Relaxed structures from a DFT study of these cases:
- Sn in place of one Co atom in the top plane of the Co/Si-terminated CoSi2(110) surface
- Sn in place of one Co atom 3.8 Å below the Co/Si-terminated CoSi2(110) surface

They can include metastable forms, forms that only their symmetry keeps from distorting, and reference structures, such as a clean host or a free molecule. Many lattices were held, and may come from another functional. Learned potentials proposed many of the starting structures, and made any amorphous part.

A slab (23 Co, 48 Si and 1 Sn atoms), relaxed in rev-vdW-DF2 with the first 24 atoms held:
72
Lattice="9.2596 0 0 -3.0865 8.73 0 0 0 23" pbc="T T F"
Si 0.772 1.091 5.5
Co 3.086 1.091 5.5
Si 5.401 1.091 5.5
Co 0 3.274 5.5
Si 2.315 3.274 5.5
Si 6.945 3.274 5.5
Si -0.772 5.456 5.5
Si 3.858 5.456 5.5
Co 6.173 5.456 5.5
Si 0.772 7.639 5.5
Co 3.086 7.639 5.5
Si 5.402 7.639 5.5
Co 0 0 7.39
Si 2.315 0 7.39
Si 6.945 0 7.39
Si -0.772 2.183 7.39
Si 3.858 2.183 7.39
Co 6.173 2.183 7.39
Si 0.772 4.365 7.39
Co 3.087 4.365 7.39
Si 5.401 4.365 7.39
Si -2.315 6.548 7.39
Co 0 6.548 7.39
Si 2.315 6.548 7.39
Si 0.758 1.073 9.32
Co 3.079 1.086 9.274
Si 5.394 1.094 9.289
Co -0.003 3.265 9.274
Si 2.311 3.268 9.283
Si 6.94 3.28 9.289
Si -0.767 5.451 9.289
Si 3.862 5.462 9.283
Co 6.176 5.465 9.274
Si 0.779 7.637 9.289
Co 3.094 7.644 9.274
Si 5.414 7.657 9.32
Si 2.324 0 11.166
Si 6.936 0.001 11.166
Si -0.775 2.191 11.166
Si 3.842 2.175 11.178
Co 6.162 2.19 11.172
Si 0.769 4.348 11.178
Co 3.086 4.365 11.171
Si 5.403 4.383 11.178
Si -2.312 6.54 11.166
Co 0.01 6.541 11.173
Si 2.33 6.556 11.178
Co 0 0 11.275
Co 3.054 1.074 13.045
Co -0.007 3.238 13.045
Co 6.179 5.493 13.045
Co 3.118 7.657 13.045
Si 5.387 1.12 13.074
Si 2.319 3.281 13.101
Si 6.913 3.279 13.074
Si -0.741 5.453 13.074
Si 3.853 5.45 13.101
Si 0.786 7.611 13.074
Si 0.751 1.064 13.21
Si 5.421 7.668 13.21
Si 2.644 0.047 15.048
Si 3.84 2.177 14.98
Co 6.157 2.195 14.958
Si -0.839 2.51 15.048
Si 0.772 4.347 14.98
Co 3.086 4.366 14.953
Si 5.401 4.385 14.98
Si 7.01 6.223 15.048
Co 0.015 6.537 14.959
Si 2.332 6.554 14.98
Si 3.528 8.685 15.048
Sn -0.001 0.004 15.992

A slab (23 Co, 48 Si and 1 Sn atoms), relaxed in rev-vdW-DF2 with the first 24 atoms held:
72
Lattice="9.2596 0 0 -3.0865 8.73 0 0 0 23" pbc="T T F"
Si 0.772 1.091 5.5
Co 3.086 1.091 5.5
Si 5.401 1.091 5.5
Co 0 3.274 5.5
Si 2.315 3.274 5.5
Si 6.945 3.274 5.5
Si -0.772 5.456 5.5
Si 3.858 5.456 5.5
Co 6.173 5.456 5.5
Si 0.772 7.639 5.5
Co 3.086 7.639 5.5
Si 5.402 7.639 5.5
Co 0 0 7.39
Si 2.315 0 7.39
Si 6.945 0 7.39
Si -0.772 2.183 7.39
Si 3.858 2.183 7.39
Co 6.173 2.183 7.39
Si 0.772 4.365 7.39
Co 3.087 4.365 7.39
Si 5.401 4.365 7.39
Si -2.315 6.548 7.39
Co 0 6.548 7.39
Si 2.315 6.548 7.39
Si 0.766 1.068 9.302
Co 3.086 1.09 9.289
Si 5.407 1.116 9.303
Co 0.015 3.258 9.278
Si 2.329 3.279 9.292
Si 6.945 3.267 9.284
Si -0.764 5.445 9.264
Si 3.856 5.467 9.267
Co 6.172 5.454 9.329
Si 0.763 7.633 9.289
Si 5.401 7.647 9.278
Co 3.075 7.654 9.28
Si 6.933 0.029 11.145
Si 8.496 2.156 11.147
Si 0.809 4.37 11.14
Si 2.29 6.541 11.15
Si 2.322 0.008 11.17
Si 3.858 2.179 11.166
Co 6.174 2.227 11.215
Co 3.137 4.379 11.178
Co -0.038 6.534 11.175
Si 6.932 6.526 11.222
Co 6.172 8.684 11.217
Si 5.436 4.403 11.269
Co -0.03 3.302 12.977
Co 3.13 7.613 12.986
Si 0.757 1.116 13.087
Co 3.094 1.096 13.058
Si 5.436 1.077 13.101
Si 2.288 3.285 13.065
Si 6.94 3.265 13.131
Si -0.796 5.457 13.073
Si 3.856 5.451 13.107
Si 0.809 7.642 13.051
Si 5.412 7.641 13.117
Si -2.274 6.651 14.809
Si 2.285 0.005 14.915
Si 3.915 2.223 14.87
Si -0.621 2.351 14.935
Si 0.784 4.377 14.941
Co 3.054 4.37 14.906
Co -0.004 6.573 14.868
Si 3.725 8.572 14.943
Co 9.224 0.05 14.995
Co 6.25 2.124 15.008
Si 2.287 6.569 14.971
Sn 5.527 4.544 15.414
Si 7.76 1.077 16.693

A slab (23 Co, 48 Si and 1 Sn atoms), relaxed in rev-vdW-DF2 with the first 24 atoms held:
72
Lattice="9.2596 0 0 -3.0865 8.73 0 0 0 23" pbc="T T F"
Si 0.772 1.091 5.5
Co 3.086 1.091 5.5
Si 5.401 1.091 5.5
Co 0 3.274 5.5
Si 2.315 3.274 5.5
Si 6.945 3.274 5.5
Si -0.772 5.456 5.5
Si 3.858 5.456 5.5
Co 6.173 5.456 5.5
Si 0.772 7.639 5.5
Co 3.086 7.639 5.5
Si 5.402 7.639 5.5
Co 0 0 7.39
Si 2.315 0 7.39
Si 6.945 0 7.39
Si -0.772 2.183 7.39
Si 3.858 2.183 7.39
Co 6.173 2.183 7.39
Si 0.772 4.365 7.39
Co 3.087 4.365 7.39
Si 5.401 4.365 7.39
Si -2.315 6.548 7.39
Co 0 6.548 7.39
Si 2.315 6.548 7.39
Si 0.765 1.055 9.306
Co 3.087 1.091 9.272
Si 5.408 1.128 9.307
Co 0.022 3.259 9.293
Si 2.347 3.292 9.306
Si 6.952 3.268 9.271
Si -0.764 5.451 9.271
Si 3.851 5.461 9.271
Co 6.173 5.456 9.304
Si 0.739 7.621 9.307
Si 5.394 7.644 9.271
Co 3.065 7.654 9.293
Si 3.861 2.186 11.142
Si -0.774 8.727 11.142
Si 6.908 0.036 11.168
Si -0.735 2.148 11.168
Co 6.187 2.26 11.226
Si 0.817 4.342 11.168
Co 3.154 4.403 11.226
Si 5.426 4.401 11.207
Co -0.068 6.509 11.226
Si 6.92 6.512 11.207
Si 2.269 6.57 11.168
Co 6.159 8.654 11.226
Co 3.087 1.091 12.978
Co 0.061 3.231 13.032
Co 3.025 7.682 13.03
Si 0.768 1.047 13.13
Si 5.405 1.135 13.131
Si 7.048 3.17 13.122
Si 2.355 3.292 13.13
Si -0.639 5.394 13.121
Si 3.726 5.519 13.121
Si 0.732 7.621 13.131
Si 5.298 7.743 13.121
Sn 6.173 5.458 14.573
Si 2.39 0.106 14.946
Si 3.784 2.077 14.946
Si 6.884 0.01 14.993
Si -0.712 2.17 14.991
Co 6.211 2.236 15.014
Si 0.803 4.313 14.992
Co 3.126 4.419 15.014
Co -0.038 6.495 15.015
Si 2.285 6.602 14.992
Co 6.136 8.675 15.014
Si 4.909 3.668 16.284
Si -1.821 7.245 16.285

A slab (23 Co, 48 Si and 1 Sn atoms), relaxed in rev-vdW-DF2 with the first 24 atoms held:
72
Lattice="9.2596 0 0 -3.0865 8.73 0 0 0 23" pbc="T T F"
Si 0.772 1.091 5.5
Co 3.086 1.091 5.5
Si 5.401 1.091 5.5
Co 0 3.274 5.5
Si 2.315 3.274 5.5
Si 6.945 3.274 5.5
Si -0.772 5.456 5.5
Si 3.858 5.456 5.5
Co 6.173 5.456 5.5
Si 0.772 7.639 5.5
Co 3.086 7.639 5.5
Si 5.402 7.639 5.5
Co 0 0 7.39
Si 2.315 0 7.39
Si 6.945 0 7.39
Si -0.772 2.183 7.39
Si 3.858 2.183 7.39
Co 6.173 2.183 7.39
Si 0.772 4.365 7.39
Co 3.087 4.365 7.39
Si 5.401 4.365 7.39
Si -2.315 6.548 7.39
Co 0 6.548 7.39
Si 2.315 6.548 7.39
Si 0.836 1.182 9.153
Si 5.337 7.548 9.153
Co 3.097 1.092 9.293
Si 5.398 1.129 9.292
Co -0.004 3.284 9.293
Si 2.331 3.297 9.318
Si 6.907 3.264 9.292
Si 3.842 5.433 9.318
Co 6.177 5.446 9.293
Si -0.734 5.466 9.292
Si 0.775 7.601 9.292
Co 3.076 7.639 9.293
Si 6.618 0.01 11.218
Si 8.37 2.485 11.218
Co 3.086 4.365 11.232
Si -2.198 6.245 11.218
Si -0.446 8.721 11.218
Si 3.826 2.192 11.259
Co 6.127 2.214 11.256
Si 0.789 4.338 11.258
Si 5.382 4.392 11.258
Co 0.044 6.516 11.256
Si 2.346 6.538 11.259
Sn 0 0 11.485
Co 3.064 1.065 13.14
Co -0.017 3.244 13.138
Co 6.188 5.487 13.138
Co 3.108 7.665 13.14
Si 2.33 3.294 13.192
Si 3.842 5.436 13.192
Si 5.391 1.128 13.261
Si 6.906 3.271 13.258
Si -0.735 5.459 13.258
Si 0.78 7.602 13.261
Si 0.847 1.195 13.73
Si 5.324 7.535 13.73
Si 3.808 2.134 15.118
Co 6.143 2.204 15.114
Si 0.742 4.304 15.114
Co 3.086 4.365 15.05
Si 5.429 4.427 15.114
Co 0.027 6.526 15.114
Si 2.362 6.595 15.117
Si 2.446 0.025 15.244
Si -0.793 2.316 15.238
Si 6.963 6.415 15.238
Si 3.724 8.705 15.243
Co 9.258 0 15.372
